Relaxed structures from a DFT study of one Cu atom on free-standing graphene with a six-atom hole (one ring) whose 6 rim atoms each carry one F

They can include metastable forms and reference structures, such as a clean host or a free molecule. Learned potentials proposed many of the starting structures, and made any amorphous part.

A slab (C66CuF6, net moment 1 μB), relaxed in r2SCAN+rVV10:
73
Lattice="14.7285 0 0 -7.3642 12.7552 0 0 0 14" pbc="T T F"
F 1.488 0.868 5.563
F 7.354 11.032 5.567
F 13.229 0.863 5.719
C 2.544 1.468 6.114
C 1.23 7.793 6.145
C 7.364 9.817 6.119
C 1.232 4.971 6.236
C 0.005 5.674 6.216
C 2.466 5.67 6.249
C -2.454 7.084 6.229
C 0.003 7.091 6.157
C 2.462 7.082 6.195
C -1.223 7.794 6.161
C -3.672 9.208 6.233
C -1.221 9.208 6.159
C 1.225 9.207 6.16
C 3.675 9.202 6.242
C -2.448 9.917 6.2
C 0.002 9.917 6.163
C 2.452 9.913 6.222
C -2.446 11.331 6.233
C 0.002 11.338 6.233
C 3.696 0.715 6.333
C 2.476 2.841 6.336
C -1.219 4.971 6.296
C -2.454 5.671 6.314
C -3.679 7.788 6.272
C 3.686 7.784 6.252
C 6.141 9.19 6.341
C 8.592 9.197 6.335
C 2.449 11.325 6.303
C -1.22 12.047 6.273
C 1.226 12.044 6.32
C 6.144 0.703 6.416
C 4.919 1.42 6.44
C 12.241 1.435 6.442
C 3.698 3.545 6.433
C 1.237 3.563 6.374
C 3.689 4.964 6.392
C 4.913 5.666 6.443
C 4.909 7.078 6.394
C 9.827 7.082 6.415
C 6.143 7.779 6.437
C 8.593 7.785 6.442
C -4.894 9.913 6.355
C 4.897 9.902 6.381
C -3.668 12.036 6.354
C 8.588 0.699 6.465
C 11.029 0.695 6.531
C 7.366 1.41 6.483
C 9.813 1.413 6.547
C 4.92 2.834 6.467
C 7.37 2.832 6.532
C 12.276 2.855 6.526
C 6.149 3.542 6.51
C 11.047 3.55 6.543
C -1.214 3.565 6.474
C 6.144 4.956 6.506
C 8.596 4.956 6.532
C 11.052 4.967 6.46
C 7.371 5.659 6.51
C 9.826 5.67 6.481
C 7.37 7.076 6.468
C 3.669 12.023 6.482
C 9.822 2.833 6.561
C 8.595 3.54 6.55
C -4.816 11.284 6.593
C 0.026 2.953 6.666
C 4.819 11.255 6.673
F -5.849 11.881 7.189
F 0.069 1.759 7.273
F 5.876 11.815 7.28
Cu 12.409 1.345 8.437

A slab (C66CuF6), relaxed in r2SCAN+rVV10:
73
Lattice="14.7285 0 0 -7.3642 12.7552 0 0 0 14" pbc="T T F"
C 0 7.089 6.148
C -1.23 7.794 6.142
C 1.228 7.794 6.144
C -1.225 9.211 6.146
C 1.224 9.21 6.149
C -0.001 9.923 6.144
F 7.361 11.133 6.147
F 1.402 0.814 6.151
F 13.322 0.812 6.157
C -2.46 7.083 6.228
C 2.459 7.083 6.23
C -2.45 9.918 6.25
C 0 11.344 6.232
C -1.229 4.976 6.342
C 1.23 4.976 6.343
C -2.465 5.672 6.326
C -0.001 5.676 6.257
C 2.462 5.672 6.327
C -3.686 7.787 6.321
C 3.683 7.786 6.325
C -3.671 9.202 6.333
C 3.669 9.201 6.341
C 2.448 9.917 6.258
C -2.441 11.333 6.336
C 2.44 11.331 6.344
C -1.223 12.053 6.327
C 1.22 12.053 6.331
C 6.143 0.708 6.505
C 8.585 0.708 6.508
C 7.362 1.418 6.544
C 2.539 1.468 6.531
C 12.186 1.468 6.533
C 3.684 4.967 6.505
C 11.043 4.966 6.503
C 4.908 5.669 6.541
C 9.816 5.67 6.537
C 4.904 7.08 6.502
C 9.822 7.081 6.498
C 7.362 9.822 6.526
C 3.698 0.71 6.632
C 11.027 0.709 6.635
C 4.923 1.423 6.616
C 9.801 1.422 6.62
C 4.915 2.839 6.623
C 7.363 2.836 6.607
C 9.811 2.838 6.625
C 2.464 2.852 6.634
C 12.264 2.851 6.634
C 6.14 3.547 6.612
C 8.584 3.547 6.611
C -1.233 3.584 6.623
C 1.232 3.587 6.626
C 3.692 3.555 6.617
C 11.033 3.555 6.617
C 6.138 4.959 6.604
C 8.589 4.96 6.602
C 7.362 5.663 6.607
C 7.363 7.078 6.616
C 6.131 7.779 6.611
C 8.592 7.779 6.609
C 6.126 9.194 6.628
C 8.598 9.196 6.627
C -4.879 9.896 6.614
C 4.874 9.894 6.622
C -3.646 12.031 6.617
C 3.644 12.03 6.623
C 0 3.045 6.949
C -4.729 11.233 6.938
C 4.728 11.232 6.947
Cu 14.726 0.001 7.686
F -5.636 11.754 7.843
F 0.002 2 7.858
F 5.635 11.751 7.856

A slab (C66CuF6, net moment 1 μB), relaxed in r2SCAN+rVV10:
73
Lattice="14.7285 0 0 -7.3642 12.7552 0 0 0 14" pbc="T T F"
F 13.215 0.853 5.564
F 7.345 11.019 5.565
F 1.471 0.85 5.719
C 12.158 1.453 6.113
C -1.257 7.779 6.138
C 7.337 9.803 6.114
C -1.259 4.956 6.232
C -2.493 5.655 6.242
C -0.032 5.66 6.213
C -2.489 7.067 6.187
C -0.03 7.076 6.152
C 2.426 7.069 6.226
C -3.714 7.77 6.243
C 1.196 7.78 6.156
C -3.702 9.188 6.233
C -1.252 9.192 6.153
C 1.193 9.193 6.154
C 3.644 9.193 6.228
C -2.48 9.899 6.214
C -0.03 9.902 6.157
C 2.421 9.902 6.195
C -0.03 11.323 6.226
C 2.419 11.316 6.229
C 11.006 0.7 6.329
C 12.225 2.826 6.332
C 1.192 4.957 6.295
C 2.426 5.657 6.312
C 3.652 7.773 6.267
C 6.109 9.182 6.331
C 8.56 9.175 6.334
C -2.477 11.31 6.296
C -1.253 12.029 6.314
C 1.192 12.032 6.268
C 8.557 0.688 6.41
C 2.46 1.422 6.442
C 9.782 1.406 6.435
C -1.264 3.548 6.372
C 11.003 3.53 6.427
C 11.013 4.949 6.384
C 9.788 5.652 6.434
C 4.874 7.068 6.41
C 9.792 7.064 6.385
C 6.108 7.77 6.436
C 8.558 7.765 6.428
C -4.924 9.888 6.373
C 4.866 9.898 6.351
C 3.641 12.021 6.35
C 3.672 0.681 6.529
C 6.113 0.685 6.46
C 4.888 1.398 6.544
C 7.335 1.396 6.478
C 2.425 2.841 6.527
C 7.332 2.818 6.527
C 9.781 2.82 6.46
C 3.654 3.536 6.543
C 6.106 3.526 6.546
C 8.553 3.528 6.503
C 1.186 3.551 6.475
C 6.105 4.942 6.527
C 8.557 4.941 6.498
C 3.649 4.953 6.459
C 7.331 5.644 6.503
C 4.876 5.656 6.478
C 7.332 7.062 6.461
C -3.697 12.009 6.476
C 4.88 2.818 6.558
C 4.788 11.268 6.59
C -0.053 2.939 6.667
C -4.847 11.24 6.667
F 5.82 11.865 7.188
F -0.096 1.746 7.276
F -5.902 11.8 7.276
Cu 2.291 1.324 8.435

A slab (C66CuF6, net moment 1 μB), relaxed in r2SCAN+rVV10:
73
Lattice="14.7285 0 0 -7.3642 12.7552 0 0 0 14" pbc="T T F"
F 14.275 0.248 5.173
Cu 13.309 0.814 6.515
F 1.527 0.889 7.183
F 7.357 10.987 7.186
C 2.538 1.482 7.81
C 12.209 1.454 7.829
C 7.349 9.815 7.813
C -0.018 5.683 8.042
C -2.474 7.097 8.039
C -0.017 7.101 8.008
C -1.243 7.805 7.998
C 1.209 7.805 8.006
C -3.692 9.219 8.014
C -1.24 9.219 7.99
C 1.205 9.219 8.008
C -2.468 9.927 7.999
C -0.017 9.927 7.997
C 2.433 9.928 8.042
C -2.466 11.342 8.013
C -0.019 11.349 8.039
C 3.681 0.728 8.068
C 11.025 0.732 8.117
C 2.452 2.847 8.076
C 12.242 2.84 8.116
C 1.206 3.56 8.116
C -1.245 4.98 8.076
C 1.207 4.977 8.051
C -2.477 5.684 8.095
C 2.44 5.68 8.089
C 2.439 7.094 8.052
C -3.699 7.8 8.064
C 3.665 7.801 8.09
C 3.657 9.22 8.052
C 6.124 9.207 8.078
C 8.574 9.203 8.07
C -4.916 9.924 8.088
C 4.884 9.93 8.117
C 2.428 11.342 8.077
C -3.689 12.049 8.087
C -1.241 12.058 8.063
C 1.203 12.057 8.095
C 6.124 0.714 8.194
C 8.569 0.714 8.207
C 4.899 1.432 8.211
C 7.346 1.422 8.25
C 9.798 1.427 8.222
C 9.799 2.845 8.246
C -1.252 3.569 8.16
C 3.672 3.553 8.221
C 11.027 3.555 8.222
C 3.664 4.973 8.212
C 11.03 4.976 8.207
C 4.888 7.094 8.213
C 9.807 7.093 8.195
C 6.123 7.797 8.223
C 8.573 7.795 8.214
C 3.647 12.054 8.161
C 4.897 2.846 8.253
C 7.347 2.843 8.301
C -0.019 2.933 8.321
C 6.125 3.553 8.3
C 8.574 3.553 8.297
C 6.122 4.968 8.307
C 8.575 4.969 8.301
C 4.89 5.679 8.263
C 7.349 5.673 8.301
C 9.805 5.681 8.25
C 7.348 7.09 8.254
C -4.846 11.301 8.292
C 4.813 11.304 8.323
F -0.02 1.68 8.785
F -5.903 11.912 8.827
F 5.898 11.931 8.788

A slab (C66CuF6, net moment 1 μB), relaxed in r2SCAN+rVV10:
73
Lattice="14.7285 0 0 -7.3642 12.7552 0 0 0 14" pbc="T T F"
F 13.031 1.083 5.32
F 1.554 0.85 5.79
F 7.396 11.071 5.981
C 2.575 1.471 6.398
C 12.255 1.413 6.483
C 7.39 9.828 6.513
C 11.013 0.697 6.618
C 2.489 2.84 6.636
C 1.247 4.977 6.626
C 0.02 5.676 6.628
C 0.023 7.096 6.618
C -1.207 7.799 6.614
C 1.247 7.802 6.631
C -3.656 9.215 6.647
C -1.203 9.213 6.604
C 1.251 9.222 6.644
C -2.432 9.922 6.615
C 0.017 9.925 6.607
C -2.432 11.336 6.616
C 0.007 11.344 6.611
C -1.212 12.055 6.633
C 1.224 12.057 6.635
C 3.717 0.722 6.658
C 6.153 0.714 6.742
C 8.588 0.714 6.701
C 9.808 1.429 6.695
C 12.284 2.821 6.724
C -1.217 3.549 6.732
C 1.247 3.555 6.682
C -1.209 4.969 6.655
C -2.44 5.671 6.694
C 2.479 5.682 6.667
C -2.437 7.09 6.651
C 2.479 7.098 6.659
C -3.663 7.796 6.683
C 3.707 7.81 6.706
C 3.716 9.236 6.725
C 6.141 9.219 6.692
C 8.607 9.211 6.733
C 2.466 9.931 6.707
C 2.448 11.349 6.68
C -3.65 12.047 6.713
C 3.645 12.068 6.748
C 4.933 1.431 6.768
C 7.37 1.426 6.764
C 4.932 2.845 6.792
C 7.378 2.843 6.813
C 9.825 2.839 6.771
C 11.065 3.535 6.807
C 3.708 3.551 6.772
C 6.157 3.554 6.826
C 8.605 3.55 6.82
C 3.702 4.971 6.771
C 6.155 4.968 6.842
C 11.068 4.959 6.799
C 4.925 5.675 6.814
C 7.383 5.672 6.849
C 9.84 5.67 6.829
C 4.925 7.095 6.781
C 7.381 7.091 6.821
C 9.84 7.087 6.797
C 6.153 7.796 6.783
C 8.609 7.79 6.821
C -4.878 9.928 6.76
C 4.933 9.946 6.779
C 0.023 2.942 6.869
C 8.607 4.966 6.853
C -4.795 11.299 6.969
C 4.874 11.381 7.223
Cu 6.233 12.747 7.232
F 0.056 1.654 7.381
F -5.825 11.933 7.565
F 4.63 11.23 8.68

A slab (C66CuF6, net moment 1 μB), relaxed in r2SCAN+rVV10:
73
Lattice="14.7285 0 0 -7.3642 12.7552 0 0 0 14" pbc="T T F"
F 13.264 0.867 5.267
F 1.466 0.819 5.369
F 7.371 11.104 5.434
C 12.167 1.468 5.788
C -0.018 7.084 5.839
C -1.243 7.789 5.844
C 1.208 7.788 5.832
C 1.206 9.202 5.834
C -0.017 9.911 5.846
C 2.523 1.451 5.895
C -1.243 4.963 5.917
C 1.208 4.961 5.926
C -2.478 5.666 5.94
C -0.017 5.667 5.884
C 2.442 5.662 5.946
C -2.475 7.079 5.897
C 2.439 7.074 5.883
C 3.663 7.78 5.925
C -1.239 9.202 5.858
C 3.656 9.199 5.888
C 7.35 9.804 5.877
C -2.466 9.911 5.927
C 2.434 9.911 5.862
C -0.016 11.333 5.905
C 2.434 11.326 5.89
C 1.208 12.041 5.938
C 11.016 0.706 5.958
C 12.243 2.836 6.013
C -3.7 7.783 5.964
C -3.69 9.204 5.967
C 6.112 9.186 5.986
C 4.873 9.919 5.979
C -2.461 11.324 5.976
C -1.237 12.042 5.981
C 3.667 12.022 5.971
C 3.68 0.707 6.11
C 6.128 0.698 6.118
C 8.572 0.698 6.065
C 7.35 1.406 6.136
C 9.797 1.415 6.08
C 2.447 2.829 6.074
C 9.798 2.829 6.125
C 11.019 3.54 6.104
C -1.244 3.555 6.053
C 1.208 3.552 6.075
C 3.664 4.956 6.087
C 11.028 4.96 6.075
C 4.889 5.66 6.117
C 9.804 5.663 6.126
C 4.885 7.072 6.051
C 7.347 7.073 6.133
C 9.807 7.076 6.092
C 6.118 7.775 6.083
C 8.574 7.777 6.133
C 8.577 9.193 6.081
C -4.908 9.909 6.134
C -3.678 12.028 6.139
C 4.903 1.415 6.174
C 4.897 2.829 6.178
C 7.349 2.829 6.182
C 3.672 3.537 6.151
C 6.126 3.538 6.187
C 8.57 3.538 6.169
C 6.122 4.951 6.173
C 8.573 4.951 6.174
C 7.347 5.655 6.168
C 4.846 11.302 6.157
C -0.021 2.947 6.316
C -4.813 11.27 6.404
F -0.024 1.77 6.952
F -5.82 11.87 7.068
Cu 6.335 12.071 7.052
F 6.277 12.574 8.733
